Relaxed structures from a DFT study of Co substituting for Al at the Σ3 (111)[1-10] symmetric tilt grain boundary in CsCl-type RuAl

They can include metastable forms and reference structures, such as a clean host or a free molecule. Learned potentials proposed many of the starting structures, and made any amorphous part.

A bicrystal and its third vector (Al55CoRu56, net moment 3.6 μB), relaxed in r2SCAN:
112
Lattice="8.4373 0 0 4.2186 7.3069 0 0 -0.0001 24.9524" pbc="T T T"
Al 8.437 1.219 0.003
Al 6.329 4.87 0.003
Al 10.546 4.87 0.003
Ru 2.111 0.001 1.162
Ru 6.326 0.001 1.162
Ru 4.219 3.651 1.162
Ru 8.437 3.653 1.157
Al 2.106 2.437 1.958
Al 6.331 2.437 1.958
Al 4.219 6.089 1.959
Al 8.437 6.085 1.958
Ru 4.219 1.218 2.601
Ru 8.437 1.214 2.611
Ru 6.325 4.873 2.611
Ru 10.55 4.873 2.611
Al 8.438 3.653 3.749
Al 2.109 0 3.755
Al 6.329 0 3.755
Al 4.219 3.654 3.755
Ru 2.108 2.437 4.484
Ru 6.33 2.437 4.485
Ru 4.219 6.089 4.492
Ru 8.438 6.087 4.485
Al 4.219 1.218 5.336
Al 8.438 1.216 5.367
Al 6.326 4.872 5.367
Al 10.549 4.872 5.367
Ru 2.118 0.005 6.246
Ru 6.32 0.005 6.246
Ru 4.219 3.643 6.246
Ru 8.438 3.653 6.239
Al 2.106 2.438 7.115
Al 6.332 2.438 7.115
Al 4.219 6.089 7.117
Al 8.438 6.085 7.115
Ru 4.219 1.218 7.994
Ru 8.438 1.223 8
Ru 6.332 4.869 8
Ru 10.543 4.869 7.999
Al 4.219 3.662 8.73
Al 8.437 3.654 8.735
Al 6.32 7.302 8.73
Al 10.555 7.303 8.73
Ru 2.124 2.428 9.858
Ru 6.315 2.427 9.859
Ru 4.219 6.089 9.866
Ru 8.438 6.106 9.859
Co 4.219 1.219 10.518
Al 8.438 1.213 10.53
Al 6.325 4.873 10.529
Al 10.551 4.873 10.529
Ru 2.15 0.022 11.313
Ru 6.289 0.023 11.312
Ru 4.22 3.608 11.313
Ru 8.438 3.654 11.319
Al 4.219 6.089 12.447
Al 2.108 2.436 12.47
Al 6.329 2.436 12.471
Al 8.437 6.087 12.471
Ru 4.218 3.657 13.629
Ru 8.437 3.653 13.647
Ru 6.324 7.305 13.63
Ru 10.549 7.305 13.629
Al 4.219 1.218 14.419
Al 8.436 1.217 14.432
Al 6.327 4.872 14.431
Al 10.547 4.871 14.431
Ru 2.111 2.434 15.079
Ru 6.326 2.435 15.079
Ru 4.218 6.089 15.069
Ru 8.436 6.091 15.079
Al 2.109 0 16.225
Al 6.328 0 16.224
Al 4.218 3.653 16.225
Al 8.437 3.653 16.231
Ru 4.218 1.218 16.957
Ru 8.437 1.217 16.958
Ru 6.327 4.871 16.958
Ru 10.547 4.872 16.958
Al 2.109 2.436 17.834
Al 6.328 2.436 17.835
Al 4.218 6.089 17.832
Al 8.437 6.088 17.834
Ru 2.109 0 18.712
Ru 6.328 -0.001 18.712
Ru 4.218 3.653 18.712
Ru 8.437 3.653 18.714
Al 4.219 1.217 19.589
Al 8.437 1.217 19.591
Al 6.327 4.871 19.591
Al 10.547 4.871 19.591
Ru 2.109 2.435 20.467
Ru 6.328 2.435 20.467
Ru 4.218 6.089 20.466
Ru 8.437 6.089 20.467
Al 2.109 0 21.2
Al 6.328 0 21.2
Al 4.218 3.653 21.2
Al 8.437 3.653 21.2
Ru 4.218 1.217 22.344
Ru 8.437 1.217 22.348
Ru 6.327 4.871 22.347
Ru 10.547 4.871 22.348
Al 2.11 2.435 22.995
Al 6.327 2.435 22.995
Al 4.219 6.089 22.994
Al 8.437 6.089 22.995
Ru 4.219 3.654 23.794
Ru 8.437 3.653 23.79
Ru 6.327 7.306 23.794
Ru 10.547 7.306 23.794
Al 4.219 1.217 24.947

A bicrystal and its third vector (Al27CoRu28, net moment 3.8 μB), relaxed in r2SCAN:
56
Lattice="4.2186 0 0 0 7.3069 -0.0004 -0.0001 -0.0012 24.9398" pbc="T T T"
Al 0 1.221 0.001
Al 2.11 4.872 0.003
Ru 2.11 0.002 1.159
Ru 0.001 3.656 1.159
Al 2.11 2.439 1.954
Al 0.001 6.091 1.957
Ru 0.001 1.219 2.607
Ru 2.11 4.876 2.612
Al 2.11 0.001 3.752
Al 0.001 3.657 3.75
Ru 2.11 2.439 4.482
Ru 0.001 6.089 4.489
Al 0.001 1.218 5.34
Al 2.11 4.875 5.366
Ru 2.11 0.011 6.249
Ru 0.001 3.646 6.243
Al 2.11 2.441 7.107
Al 0.001 6.088 7.11
Ru 0.001 1.224 8.003
Ru 2.11 4.869 8
Al 0.001 3.666 8.733
Al 2.11 7.299 8.731
Ru 2.11 2.418 9.836
Ru 0.001 6.11 9.86
Co 0.001 1.223 10.531
Al 2.11 4.869 10.532
Ru 2.11 0.033 11.304
Ru 0.001 3.614 11.31
Al 0 6.091 12.444
Al 2.11 2.429 12.455
Ru 0 3.655 13.632
Ru 2.109 7.301 13.619
Al 0 1.216 14.411
Al 2.109 4.87 14.422
Ru 2.109 2.433 15.069
Ru 0 6.089 15.062
Al 2.109 -0.001 16.214
Al 0 3.652 16.219
Ru 0 1.216 16.947
Ru 2.109 4.871 16.948
Al 2.109 2.435 17.824
Al 0 6.087 17.822
Ru 0 3.652 18.703
Ru 2.109 7.305 18.701
Al 0 1.216 19.581
Al 2.109 4.869 19.582
Ru 2.109 2.433 20.458
Ru 0 6.087 20.456
Al 0 3.652 21.191
Al 2.109 7.305 21.188
Ru 0 1.215 22.337
Ru 2.109 4.871 22.335
Al 2.109 2.436 22.987
Al 0 6.087 22.985
Ru 2.109 0 23.781
Ru 0 3.653 23.781

A bicrystal and its third vector (Al13CoRu14, net moment 4 μB), relaxed in r2SCAN:
28
Lattice="4.2186 0 0.0002 2.1093 3.6535 0.0002 0.0011 0.0005 24.9403" pbc="T T T"
Al 4.217 1.22 0.002
Ru 2.108 0.003 1.159
Al 2.108 2.439 1.955
Ru 4.217 1.221 2.61
Al 2.108 0.003 3.751
Ru 2.108 2.439 4.487
Al 4.217 1.221 5.349
Ru 2.108 0.003 6.251
Al 2.108 2.439 7.098
Ru 4.217 1.221 8.014
Al 2.108 0.003 8.737
Ru 2.108 2.439 9.838
Co 4.218 1.221 10.548
Ru 2.108 0.003 11.303
Al 2.109 2.438 12.44
Ru 2.11 0.003 13.626
Al 4.219 1.22 14.415
Ru 2.11 2.438 15.066
Al 2.11 0.002 16.217
Ru 4.22 1.22 16.948
Al 2.11 2.438 17.823
Ru 2.11 0.002 18.702
Al 4.22 1.22 19.581
Ru 2.11 2.438 20.456
Al 2.11 0.002 21.189
Ru 4.219 1.22 22.336
Al 2.11 2.438 22.985
Ru 2.11 0.003 23.781
